Relaxed structures from a DFT study of a free-standing 1.9 nm thick (111) film of Ag (Fm-3m); 8 atomic layers

They can include metastable forms, forms that only their symmetry keeps from distorting, and reference structures, such as a clean host or a free molecule. Many lattices were held, and may come from another functional.

A film (8 Ag atoms), relaxed in PBEsol:
8
Lattice="2.9027 0 0 1.4514 2.5138 0 0 0 31.6" pbc="T T F"
Ag 1.451 0.838 7.763
Ag 0 0 10.054
Ag 2.903 1.676 12.344
Ag 1.451 0.838 14.645
Ag 0 0 16.954
Ag 2.903 1.676 19.256
Ag 1.451 0.838 21.546
Ag 0 0 23.837

A film (8 Ag atoms), relaxed in r2SCAN:
8
Lattice="2.9027 0 0 1.4514 2.5138 0 0 0 31.6" pbc="T T F"
Ag 1.451 0.838 7.564
Ag 0 0 9.913
Ag 2.903 1.676 12.265
Ag 1.451 0.838 14.618
Ag 0 0 16.982
Ag 2.903 1.676 19.335
Ag 1.451 0.838 21.687
Ag 0 0 24.036
